Relaxed structures from a DFT study of the etch step (*O)2SiF2 + HCl(g) → (*O)SiClF2 + *OH (HCl breaking the Si-O back bond; once the site has reacted with 1 HF) on amorphous SiO2 with 4.1 OH per nm²

They can include metastable forms and reference structures, such as a clean host or a free molecule. Learned potentials proposed many of the starting structures, and made any amorphous part.

A slab (ClF2H13O59Si29), relaxed in r2SCAN+rVV10 with the first 34 atoms held:
104
Lattice="12.0481 0 0 -0.1842 12.0409 0 0 0 25" pbc="T T F"
H 6.495 8.504 6
H 1.397 2.37 6.221
H 5.891 4.253 6.189
H 11.44 11.547 6.235
O 0.269 11.591 6.618
O 0.771 2.226 6.933
O 8.161 3.645 7.092
H 10.633 4.226 7.212
Si 6.606 3.958 7.436
Si 6.571 8.685 7.449
Si 0.771 0.764 7.654
O 7.192 10.182 7.744
H 2.94 4.14 7.884
Si 9.444 3.98 8.027
O 5.941 2.668 8.148
O 7.549 7.546 8.092
O 5.076 8.57 8.086
O 2.237 0.405 8.21
O 6.488 5.182 8.481
O 9.145 0.083 8.704
O 11.695 0.874 8.784
O 9.067 5.368 8.81
O 3.884 10.753 8.875
O 9.703 2.679 8.951
Si 7.654 6.183 8.968
Si 7.948 10.878 9.001
Si 3.326 0.06 9.347
Si 10.2 1.178 9.301
Si 4.285 9.267 9.312
O 8.806 9.659 9.647
O 2.968 8.441 9.835
O 6.863 11.426 10.101
O 5.329 9.28 10.562
O 2.308 11.819 10.685
Si 2.992 4.287 9.338
O 2.926 5.877 9.507
O 4.461 1.171 9.655
Si 5.351 2.52 9.66
O 4.379 3.762 9.977
O 1.806 3.552 10.164
O 7.368 6.442 10.54
Si 2.905 7.032 10.603
O 6.509 2.613 10.799
O 10.29 1.041 10.902
Si 9.193 9.501 11.208
O 1.524 6.944 11.418
O 10.659 10.082 11.447
O 11.694 3.174 11.473
O 4.244 6.992 11.522
O 9.01 3.157 11.742
Si 1.248 3.272 11.662
O 9.094 7.968 11.707
Si 7.068 11.47 11.719
Si 10.404 2.318 11.899
Si 5.031 8.373 11.909
Si 7.576 2.427 12
Si 7.741 7.086 11.971
Si 1.992 0.261 12.143
O 7.906 0.849 12.092
O 8.135 10.328 12.096
O 1.935 1.9 12.238
H 10.799 6.702 12.236
O 0.309 11.788 12.392
O 11.334 5.931 12.469
O 6.477 7.961 12.503
O 1.504 4.575 12.633
Si 0.898 6.097 12.642
O 5.818 11.294 12.73
Si 11.336 10.63 12.807
O 4.001 9.161 12.864
O 8.151 6.024 13.1
O 2.724 11.531 13.231
O 10.662 1.854 13.412
O -0.015 9.304 13.41
O 7.095 2.815 13.499
H 10.517 4.748 13.847
O 10.251 11.285 13.825
Si 3.319 10.182 13.925
O 1.222 6.974 13.97
Si 5.875 11.296 14.395
Si 10.258 0.724 14.499
Si 0.86 8.476 14.491
O 9.861 4.658 14.558
Si 8.805 5.923 14.584
O 2.196 9.348 14.75
Si 7.333 1.894 14.836
H 7.968 10.513 14.83
O 6.157 0.792 14.894
O 8.718 1.04 14.895
O 9.64 7.292 14.894
O 4.478 10.682 14.921
O 7.033 10.335 14.959
O 7.737 5.68 15.745
O 11.238 0.738 15.77
O -0.076 8.301 15.801
H 7.372 4.785 15.856
H 10.215 3.993 15.991
O 7.267 2.94 16.077
Si 10.396 8.092 16.075
F 9.71 9.501 16.211
H 11.17 1.486 16.378
H 7.92 2.824 16.778
Cl 10.334 3.468 17.217
F 10.239 7.334 17.436

A slab (ClF2H13O59Si29), relaxed in r2SCAN+rVV10 with the first 34 atoms held:
104
Lattice="12.0481 0 0 -0.1842 12.0409 0 0 0 25" pbc="T T F"
H 6.495 8.504 6
H 1.397 2.37 6.221
H 5.891 4.253 6.189
H 11.44 11.547 6.235
O 0.269 11.591 6.618
O 0.771 2.226 6.933
O 8.161 3.645 7.092
H 10.633 4.226 7.212
Si 6.606 3.958 7.436
Si 6.571 8.685 7.449
Si 0.771 0.764 7.654
O 7.192 10.182 7.744
H 2.94 4.14 7.884
Si 9.444 3.98 8.027
O 5.941 2.668 8.148
O 7.549 7.546 8.092
O 5.076 8.57 8.086
O 2.237 0.405 8.21
O 6.488 5.182 8.481
O 9.145 0.083 8.704
O 11.695 0.874 8.784
O 9.067 5.368 8.81
O 3.884 10.753 8.875
O 9.703 2.679 8.951
Si 7.654 6.183 8.968
Si 7.948 10.878 9.001
Si 3.326 0.06 9.347
Si 10.2 1.178 9.301
Si 4.285 9.267 9.312
O 8.806 9.659 9.647
O 2.968 8.441 9.835
O 6.863 11.426 10.101
O 5.329 9.28 10.562
O 2.308 11.819 10.685
Si 2.986 4.282 9.338
O 2.913 5.872 9.509
O 4.46 1.171 9.653
Si 5.35 2.52 9.661
O 4.375 3.761 9.975
O 1.8 3.546 10.165
O 7.367 6.438 10.544
Si 2.914 7.031 10.599
O 6.506 2.615 10.798
O 10.292 1.039 10.902
Si 9.19 9.499 11.21
O 1.546 6.965 11.434
O 11.684 3.178 11.477
O 4.26 6.984 11.508
O 10.658 10.068 11.462
O 9.004 3.155 11.737
Si 1.238 3.268 11.662
O 9.087 7.961 11.711
Si 7.065 11.468 11.72
Si 10.396 2.314 11.903
Si 5.027 8.374 11.904
Si 7.572 2.423 12.004
Si 7.726 7.092 11.973
Si 1.988 0.256 12.144
O 7.904 0.846 12.08
H 10.824 6.74 12.141
O 8.131 10.324 12.095
O 1.922 1.896 12.238
O 11.337 5.959 12.393
O 0.31 11.772 12.398
O 6.47 7.972 12.507
O 1.492 4.579 12.627
Si 0.898 6.102 12.631
O 5.815 11.282 12.728
O 3.982 9.151 12.848
Si 11.322 10.631 12.825
O 8.104 6.041 13.133
O 2.725 11.529 13.233
O 10.655 1.852 13.413
O -0.043 9.303 13.449
O 7.09 2.814 13.496
H 10.545 4.83 13.652
O 10.239 11.291 13.835
Si 3.318 10.176 13.918
O 1.184 6.963 13.978
O 9.954 4.694 14.417
Si 5.874 11.29 14.396
Si 10.225 0.734 14.505
Si 8.895 5.931 14.534
Si 0.859 8.472 14.503
O 2.199 9.336 14.743
O 6.133 0.78 14.893
O 8.677 1.027 14.86
Si 7.297 1.904 14.858
O 9.693 7.317 14.857
H 7.966 10.582 14.883
O 4.484 10.651 14.914
O 7.042 10.331 14.951
O 7.859 5.572 15.733
O 11.192 0.753 15.785
H 10.663 4.105 15.837
O -0.047 8.3 15.842
H 7.329 3.812 16.005
O 7.199 2.861 16.136
Si 10.419 8.122 16.055
F 9.734 9.528 16.185
H 11.222 1.555 16.326
H 8.06 5.902 16.615
Cl 11.126 3.752 17.021
F 10.149 7.34 17.393

A slab (ClF2H13O59Si29), relaxed in r2SCAN+rVV10 with the first 34 atoms held:
104
Lattice="12.0481 0 0 -0.1842 12.0409 0 0 0 25" pbc="T T F"
H 6.495 8.504 6
H 1.397 2.37 6.221
H 5.891 4.253 6.189
H 11.44 11.547 6.235
O 0.269 11.591 6.618
O 0.771 2.226 6.933
O 8.161 3.645 7.092
H 10.633 4.226 7.212
Si 6.606 3.958 7.436
Si 6.571 8.685 7.449
Si 0.771 0.764 7.654
O 7.192 10.182 7.744
H 2.94 4.14 7.884
Si 9.444 3.98 8.027
O 5.941 2.668 8.148
O 7.549 7.546 8.092
O 5.076 8.57 8.086
O 2.237 0.405 8.21
O 6.488 5.182 8.481
O 9.145 0.083 8.704
O 11.695 0.874 8.784
O 9.067 5.368 8.81
O 3.884 10.753 8.875
O 9.703 2.679 8.951
Si 7.654 6.183 8.968
Si 7.948 10.878 9.001
Si 3.326 0.06 9.347
Si 10.2 1.178 9.301
Si 4.285 9.267 9.312
O 8.806 9.659 9.647
O 2.968 8.441 9.835
O 6.863 11.426 10.101
O 5.329 9.28 10.562
O 2.308 11.819 10.685
Si 2.991 4.285 9.338
O 2.926 5.876 9.503
O 4.461 1.171 9.654
Si 5.353 2.52 9.663
O 4.378 3.76 9.976
O 1.803 3.555 10.165
O 7.368 6.442 10.542
Si 2.905 7.031 10.599
O 6.508 2.617 10.802
O 10.292 1.04 10.902
Si 9.195 9.506 11.208
O 1.524 6.944 11.415
O 11.688 3.177 11.472
O 4.245 6.989 11.52
O 10.663 10.08 11.454
O 9.007 3.158 11.743
Si 1.241 3.271 11.661
O 9.093 7.97 11.707
Si 7.068 11.47 11.72
Si 10.401 2.316 11.901
Si 5.024 8.375 11.904
Si 7.573 2.426 12.01
Si 7.735 7.098 11.968
Si 1.993 0.261 12.144
O 7.905 0.849 12.08
O 8.135 10.327 12.095
O 1.929 1.901 12.236
H 10.811 6.72 12.189
O 0.315 11.779 12.399
O 11.328 5.948 12.457
O 6.468 7.964 12.508
O 1.495 4.576 12.633
Si 0.894 6.099 12.637
O 5.82 11.282 12.732
Si 11.33 10.634 12.818
O 3.987 9.157 12.855
O 8.13 6.049 13.12
O 2.733 11.538 13.232
O 10.665 1.858 13.413
O -0.031 9.302 13.427
O 7.094 2.813 13.504
H 10.477 4.71 13.791
O 10.247 11.292 13.83
Si 3.321 10.184 13.92
O 1.221 6.975 13.966
Si 5.88 11.29 14.399
Si 10.237 0.734 14.503
O 9.864 4.652 14.541
Si 0.864 8.476 14.491
Si 8.852 5.929 14.561
O 2.197 9.35 14.745
O 6.147 0.776 14.9
O 8.69 1.026 14.857
Si 7.309 1.903 14.867
O 9.658 7.306 14.895
H 7.966 10.572 14.904
O 4.488 10.654 14.918
O 7.041 10.319 14.954
O 7.804 5.554 15.743
O 11.207 0.748 15.78
O -0.053 8.294 15.816
H 10.629 4.075 16.007
H 7.392 3.785 16.082
H 7.183 6.211 16.064
Si 10.418 8.11 16.075
O 7.205 2.838 16.157
F 9.733 9.519 16.195
H 11.242 1.542 16.332
Cl 11.207 3.686 17.117
F 10.212 7.359 17.434

A slab (ClF2H13O59Si29), relaxed in r2SCAN+rVV10 with the first 34 atoms held:
104
Lattice="12.0481 0 0 -0.1842 12.0409 0 0 0 25" pbc="T T F"
H 6.495 8.504 6
H 1.397 2.37 6.221
H 5.891 4.253 6.189
H 11.44 11.547 6.235
O 0.269 11.591 6.618
O 0.771 2.226 6.933
O 8.161 3.645 7.092
H 10.633 4.226 7.212
Si 6.606 3.958 7.436
Si 6.571 8.685 7.449
Si 0.771 0.764 7.654
O 7.192 10.182 7.744
H 2.94 4.14 7.884
Si 9.444 3.98 8.027
O 5.941 2.668 8.148
O 7.549 7.546 8.092
O 5.076 8.57 8.086
O 2.237 0.405 8.21
O 6.488 5.182 8.481
O 9.145 0.083 8.704
O 11.695 0.874 8.784
O 9.067 5.368 8.81
O 3.884 10.753 8.875
O 9.703 2.679 8.951
Si 7.654 6.183 8.968
Si 7.948 10.878 9.001
Si 3.326 0.06 9.347
Si 10.2 1.178 9.301
Si 4.285 9.267 9.312
O 8.806 9.659 9.647
O 2.968 8.441 9.835
O 6.863 11.426 10.101
O 5.329 9.28 10.562
O 2.308 11.819 10.685
Si 2.975 4.272 9.338
O 2.862 5.858 9.535
O 4.455 1.175 9.652
Si 5.344 2.524 9.658
O 4.374 3.769 9.971
O 1.801 3.495 10.141
O 7.369 6.443 10.539
Si 2.901 7.035 10.605
O 6.499 2.612 10.793
O 10.279 1.046 10.904
Si 9.18 9.504 11.213
O 11.678 3.169 11.455
O 1.54 7.016 11.452
O 4.261 6.975 11.495
O 10.639 10.091 11.482
Si 1.228 3.256 11.641
O 8.985 3.154 11.741
O 9.09 7.97 11.718
Si 7.053 11.471 11.72
Si 10.385 2.33 11.901
Si 5.04 8.356 11.896
Si 7.555 2.425 12.005
Si 7.75 7.068 11.973
Si 1.984 0.251 12.145
O 7.887 0.847 12.094
O 8.113 10.321 12.101
O 1.911 1.89 12.244
H 10.772 6.751 12.165
O 11.303 5.966 12.354
O 0.312 11.759 12.419
O 6.476 7.933 12.514
O 1.488 4.594 12.566
Si 0.845 6.1 12.583
O 5.798 11.281 12.724
Si 11.304 10.639 12.847
O 4.001 9.128 12.855
O 8.161 5.996 13.091
O 2.726 11.511 13.224
O 10.66 1.852 13.407
O 7.036 2.821 13.484
O -0.087 9.295 13.473
Si 3.315 10.156 13.906
O 10.238 11.319 13.869
O 1.154 6.925 13.973
Si 5.853 11.292 14.39
Si 10.182 0.771 14.507
Si 0.836 8.452 14.493
Si 8.807 5.756 14.56
O 9.549 4.333 14.65
O 2.187 9.305 14.714
H 10.502 4.31 14.804
H 7.948 10.521 14.79
O 6.103 0.781 14.888
O 8.639 1.065 14.861
Si 7.246 1.929 14.854
O 9.821 6.989 14.921
O 4.468 10.639 14.915
O 7.02 10.332 14.951
H 0.9 5.542 15.342
H 6.859 6.255 15.592
O 7.599 5.647 15.653
O 11.108 0.855 15.828
O -0.033 8.23 15.846
Cl 0.495 4.463 15.934
O 7.103 2.864 16.144
H 7.273 3.814 16.061
Si 10.45 7.912 16.081
F 9.653 9.268 16.116
H 10.767 1.322 16.592
F 10.291 7.225 17.48

A slab (ClF2H13O59Si29), relaxed in r2SCAN+rVV10 with the first 34 atoms held:
104
Lattice="12.0481 0 0 -0.1842 12.0409 0 0 0 25" pbc="T T F"
H 6.495 8.504 6
H 1.397 2.37 6.221
H 5.891 4.253 6.189
H 11.44 11.547 6.235
O 0.269 11.591 6.618
O 0.771 2.226 6.933
O 8.161 3.645 7.092
H 10.633 4.226 7.212
Si 6.606 3.958 7.436
Si 6.571 8.685 7.449
Si 0.771 0.764 7.654
O 7.192 10.182 7.744
H 2.94 4.14 7.884
Si 9.444 3.98 8.027
O 5.941 2.668 8.148
O 7.549 7.546 8.092
O 5.076 8.57 8.086
O 2.237 0.405 8.21
O 6.488 5.182 8.481
O 9.145 0.083 8.704
O 11.695 0.874 8.784
O 9.067 5.368 8.81
O 3.884 10.753 8.875
O 9.703 2.679 8.951
Si 7.654 6.183 8.968
Si 7.948 10.878 9.001
Si 3.326 0.06 9.347
Si 10.2 1.178 9.301
Si 4.285 9.267 9.312
O 8.806 9.659 9.647
O 2.968 8.441 9.835
O 6.863 11.426 10.101
O 5.329 9.28 10.562
O 2.308 11.819 10.685
Si 2.981 4.285 9.342
O 2.879 5.872 9.532
O 4.454 1.177 9.652
Si 5.345 2.525 9.659
O 4.379 3.773 9.969
O 1.81 3.533 10.173
O 7.313 6.449 10.521
Si 2.895 7.038 10.616
O 6.495 2.606 10.803
O 10.3 1.057 10.905
Si 9.191 9.469 11.213
O 11.671 3.214 11.45
O 1.537 6.983 11.474
O 4.249 6.986 11.515
O 10.665 10.006 11.521
O 8.986 3.168 11.732
Si 1.222 3.28 11.664
O 9.057 7.928 11.695
Si 7.086 11.467 11.717
Si 10.39 2.352 11.889
Si 5.024 8.374 11.896
Si 7.564 2.423 12.005
Si 7.69 7.062 11.957
O 7.916 0.848 12.079
O 8.146 10.32 12.091
Si 1.992 0.249 12.151
O 1.865 1.886 12.244
H 10.815 6.755 12.206
O 11.327 5.989 12.499
O 6.464 7.986 12.514
O 0.357 11.674 12.45
O 1.486 4.588 12.634
Si 0.893 6.117 12.679
O 5.845 11.278 12.74
O 3.985 9.174 12.822
Si 11.316 10.583 12.887
O 7.987 5.947 13.068
O 2.801 11.591 13.229
O 10.654 1.895 13.404
O 7.074 2.794 13.5
O -0.128 9.265 13.604
Si 3.352 10.209 13.892
O 10.242 11.329 13.85
O 1.209 6.972 14.03
H 10.447 5.387 14.071
Si 5.912 11.28 14.398
Si 10.237 0.776 14.492
Si 8.484 6.179 14.613
Si 0.894 8.476 14.575
O 2.218 9.39 14.696
O 9.845 5.345 14.832
H 8.024 8.424 14.847
O 6.17 0.756 14.929
O 8.695 1.044 14.884
Si 7.304 1.912 14.87
O 8.728 7.761 14.889
O 7.127 10.339 14.937
O 4.534 10.616 14.908
H 7.998 10.748 14.996
O 7.34 5.572 15.619
O 11.215 0.821 15.774
H 7.23 3.839 15.978
O 0.226 8.322 16.035
O 7.217 2.877 16.138
H 11.154 1.561 16.38
H 7.147 6.095 16.4
F 10.167 9.809 16.487
Si 11.211 8.817 17.118
Cl 10.251 7.265 17.962
F -0.088 9.604 18.249

A slab (ClF2H13O59Si29), relaxed in r2SCAN+rVV10 with the first 34 atoms held:
104
Lattice="12.0481 0 0 -0.1842 12.0409 0 0 0 25" pbc="T T F"
H 6.495 8.504 6
H 1.397 2.37 6.221
H 5.891 4.253 6.189
H 11.44 11.547 6.235
O 0.269 11.591 6.618
O 0.771 2.226 6.933
O 8.161 3.645 7.092
H 10.633 4.226 7.212
Si 6.606 3.958 7.436
Si 6.571 8.685 7.449
Si 0.771 0.764 7.654
O 7.192 10.182 7.744
H 2.94 4.14 7.884
Si 9.444 3.98 8.027
O 5.941 2.668 8.148
O 7.549 7.546 8.092
O 5.076 8.57 8.086
O 2.237 0.405 8.21
O 6.488 5.182 8.481
O 9.145 0.083 8.704
O 11.695 0.874 8.784
O 9.067 5.368 8.81
O 3.884 10.753 8.875
O 9.703 2.679 8.951
Si 7.654 6.183 8.968
Si 7.948 10.878 9.001
Si 3.326 0.06 9.347
Si 10.2 1.178 9.301
Si 4.285 9.267 9.312
O 8.806 9.659 9.647
O 2.968 8.441 9.835
O 6.863 11.426 10.101
O 5.329 9.28 10.562
O 2.308 11.819 10.685
Si 2.974 4.274 9.341
O 2.864 5.86 9.535
O 4.458 1.174 9.654
Si 5.35 2.523 9.661
O 4.368 3.761 9.976
O 1.789 3.506 10.15
O 7.312 6.422 10.529
Si 2.883 7.035 10.612
O 6.516 2.621 10.787
O 10.332 1.072 10.905
Si 9.19 9.468 11.215
O 11.663 3.278 11.509
O 1.521 6.964 11.468
O 4.233 6.984 11.516
O 10.665 9.996 11.54
Si 1.24 3.27 11.66
O 9.028 7.938 11.672
Si 7.087 11.474 11.718
O 9.009 3.166 11.779
Si 10.409 2.333 11.923
Si 5.015 8.371 11.891
Si 7.564 2.43 12.01
H 10.996 5.324 12
Si 7.692 7.071 11.955
O 7.923 0.857 12.072
O 8.142 10.324 12.089
Si 1.984 0.23 12.152
O 1.839 1.866 12.236
O 6.445 7.971 12.516
O 0.364 11.635 12.466
O 1.588 4.575 12.602
O 11.36 5.953 12.635
Si 0.936 6.084 12.693
O 5.836 11.29 12.727
O 3.985 9.177 12.819
Si 11.301 10.568 12.913
O 8.012 5.982 13.094
O 2.811 11.601 13.225
O 10.712 1.847 13.415
O 7.028 2.814 13.483
O 11.892 9.263 13.675
Si 3.366 10.222 13.886
O 10.225 11.318 13.862
O 1.223 6.964 14.026
H 10.518 5.617 14.226
Si 5.926 11.294 14.39
Si 10.203 0.757 14.513
Si 8.471 6.253 14.637
Si 0.918 8.469 14.576
H 7.448 9.62 14.575
O 2.231 9.394 14.681
O 8.459 7.883 14.796
O 6.16 0.767 14.925
O 8.698 1.179 14.872
Si 7.264 1.947 14.869
O 7.207 10.488 14.926
O 4.538 10.634 14.904
O 9.88 5.545 14.958
H 8.969 8.27 15.519
O 7.421 5.577 15.694
O 11.153 0.767 15.818
H 6.609 6.058 15.87
H 7.246 3.856 16.028
O 7.099 2.9 16.139
O 0.329 8.264 16.07
H 11.005 1.434 16.491
F 10.039 9.035 16.864
Si 11.558 8.873 17.289
F 0.026 10.3 17.671
Cl 11.639 7.673 18.89

A slab (ClF2H13O59Si29), relaxed in r2SCAN+rVV10 with the first 34 atoms held:
104
Lattice="12.0481 0 0 -0.1842 12.0409 0 0 0 25" pbc="T T F"
H 6.495 8.504 6
H 1.397 2.37 6.221
H 5.891 4.253 6.189
H 11.44 11.547 6.235
O 0.269 11.591 6.618
O 0.771 2.226 6.933
O 8.161 3.645 7.092
H 10.633 4.226 7.212
Si 6.606 3.958 7.436
Si 6.571 8.685 7.449
Si 0.771 0.764 7.654
O 7.192 10.182 7.744
H 2.94 4.14 7.884
Si 9.444 3.98 8.027
O 5.941 2.668 8.148
O 7.549 7.546 8.092
O 5.076 8.57 8.086
O 2.237 0.405 8.21
O 6.488 5.182 8.481
O 9.145 0.083 8.704
O 11.695 0.874 8.784
O 9.067 5.368 8.81
O 3.884 10.753 8.875
O 9.703 2.679 8.951
Si 7.654 6.183 8.968
Si 7.948 10.878 9.001
Si 3.326 0.06 9.347
Si 10.2 1.178 9.301
Si 4.285 9.267 9.312
O 8.806 9.659 9.647
O 2.968 8.441 9.835
O 6.863 11.426 10.101
O 5.329 9.28 10.562
O 2.308 11.819 10.685
Si 2.979 4.285 9.342
O 2.866 5.871 9.534
O 4.453 1.178 9.654
Si 5.342 2.527 9.658
O 4.379 3.776 9.969
O 1.814 3.521 10.171
O 7.314 6.458 10.515
Si 2.895 7.039 10.619
O 6.491 2.606 10.807
O 10.289 1.05 10.906
Si 9.191 9.465 11.214
O 11.672 3.201 11.441
O 1.542 6.987 11.483
O 4.256 6.98 11.506
O 10.662 10.01 11.529
O 8.986 3.163 11.736
Si 1.222 3.274 11.662
O 9.063 7.927 11.691
Si 7.081 11.467 11.711
Si 10.391 2.346 11.886
Si 5.037 8.362 11.894
Si 7.561 2.43 12.004
Si 7.704 7.047 11.962
O 7.898 0.85 12.106
O 8.148 10.326 12.094
Si 1.99 0.242 12.154
O 1.864 1.88 12.248
H 10.785 6.743 12.241
O 11.319 5.968 12.464
O 6.475 7.973 12.51
O 0.349 11.677 12.466
O 1.478 4.585 12.628
Si 0.877 6.114 12.672
O 5.832 11.266 12.718
O 3.998 9.162 12.824
Si 11.305 10.586 12.899
O 8.019 5.898 13.023
O 2.8 11.575 13.226
O 10.66 1.89 13.401
O 7.073 2.809 13.507
O 11.904 9.278 13.633
Si 3.355 10.192 13.889
O 10.21 11.331 13.852
H 10.399 5.138 14.003
O 1.176 6.967 14.028
Si 5.916 11.242 14.372
Si 10.243 0.781 14.497
H 8.014 10.452 14.514
Si 8.499 6.04 14.598
Si 0.885 8.47 14.582
O 2.218 9.374 14.687
Si 7.293 1.886 14.833
O 9.799 5.082 14.761
O 8.877 7.617 14.811
O 6.173 0.727 14.899
O 8.718 1.114 14.925
O 7.139 10.322 14.899
O 4.534 10.612 14.909
H 8.215 8.18 15.225
O 7.341 5.651 15.64
O 11.241 0.812 15.765
H 7.167 4.712 15.811
O 7.104 2.925 16.069
O 0.249 8.321 16.056
H 11.326 1.626 16.264
F 10.121 9.707 16.479
H 7.098 2.579 16.963
Si 11.189 8.747 17.122
Cl 10.276 7.148 17.923
F 11.879 9.555 18.278

A slab (ClF2H13O59Si29), relaxed in r2SCAN+rVV10 with the first 34 atoms held:
104
Lattice="12.0481 0 0 -0.1842 12.0409 0 0 0 25" pbc="T T F"
H 6.495 8.504 6
H 1.397 2.37 6.221
H 5.891 4.253 6.189
H 11.44 11.547 6.236
O 0.269 11.59 6.618
O 0.771 2.226 6.933
O 8.161 3.645 7.092
H 10.634 4.226 7.212
Si 6.606 3.958 7.436
Si 6.571 8.685 7.449
Si 0.771 0.764 7.654
O 7.192 10.182 7.744
H 2.94 4.14 7.884
Si 9.444 3.98 8.027
O 5.941 2.668 8.148
O 7.549 7.546 8.092
O 5.076 8.57 8.086
O 2.237 0.405 8.21
O 6.488 5.182 8.481
O 9.145 0.083 8.704
O 11.695 0.874 8.784
O 9.067 5.368 8.81
O 3.884 10.753 8.875
O 9.703 2.679 8.951
Si 7.654 6.183 8.968
Si 7.948 10.878 9
Si 3.326 0.06 9.346
Si 10.2 1.178 9.301
Si 4.285 9.267 9.312
O 8.806 9.659 9.647
O 2.968 8.441 9.835
O 6.863 11.426 10.101
O 5.329 9.28 10.562
O 2.308 11.819 10.685
Si 2.985 4.284 9.342
O 2.899 5.873 9.524
O 4.457 1.173 9.652
Si 5.35 2.521 9.661
O 4.378 3.764 9.974
O 1.804 3.545 10.173
O 7.305 6.452 10.52
Si 2.892 7.036 10.612
O 6.503 2.602 10.801
O 10.297 1.052 10.904
Si 9.196 9.467 11.211
O 11.659 3.217 11.444
O 1.52 6.966 11.449
O 4.236 6.991 11.528
O 10.672 9.991 11.534
Si 1.209 3.281 11.66
O 9.058 7.923 11.685
Si 7.085 11.462 11.719
O 8.987 3.154 11.767
Si 10.394 2.336 11.902
Si 5.016 8.38 11.897
Si 7.556 2.418 12.02
Si 7.687 7.071 11.951
Si 1.99 0.249 12.15
O 7.908 0.842 12.096
O 8.142 10.308 12.088
O 1.846 1.883 12.235
H 10.802 6.751 12.23
O 11.32 5.992 12.534
O 6.457 7.987 12.518
O 0.374 11.639 12.466
O 1.478 4.585 12.635
Si 0.89 6.115 12.672
O 5.84 11.255 12.732
O 3.982 9.182 12.823
Si 11.308 10.576 12.906
O 7.991 5.951 13.059
O 2.822 11.62 13.222
O 10.699 1.863 13.402
O 7.035 2.802 13.501
O 11.885 9.255 13.654
O 10.229 11.326 13.848
Si 3.364 10.238 13.885
O 1.238 6.984 14.009
H 10.442 5.298 14.125
Si 5.934 11.27 14.393
Si 10.22 0.768 14.502
H 7.486 9.623 14.502
Si 8.488 6.132 14.602
Si 0.919 8.478 14.568
O 2.216 9.424 14.677
O 8.639 7.755 14.755
O 6.184 0.739 14.93
O 8.716 1.167 14.895
Si 7.279 1.929 14.882
O 9.816 5.262 14.867
O 7.205 10.44 14.932
O 4.537 10.631 14.909
H 9.086 8.129 15.524
O 7.4 5.552 15.674
O 11.198 0.777 15.789
H 6.628 6.091 15.858
H 7.216 3.83 16.049
O 0.317 8.275 16.058
O 7.1 2.871 16.159
H 11.1 1.481 16.433
Cl 9.916 9.631 17.125
Si 11.798 8.933 17.393
F 0.653 10.116 17.878
F 11.771 7.848 18.52
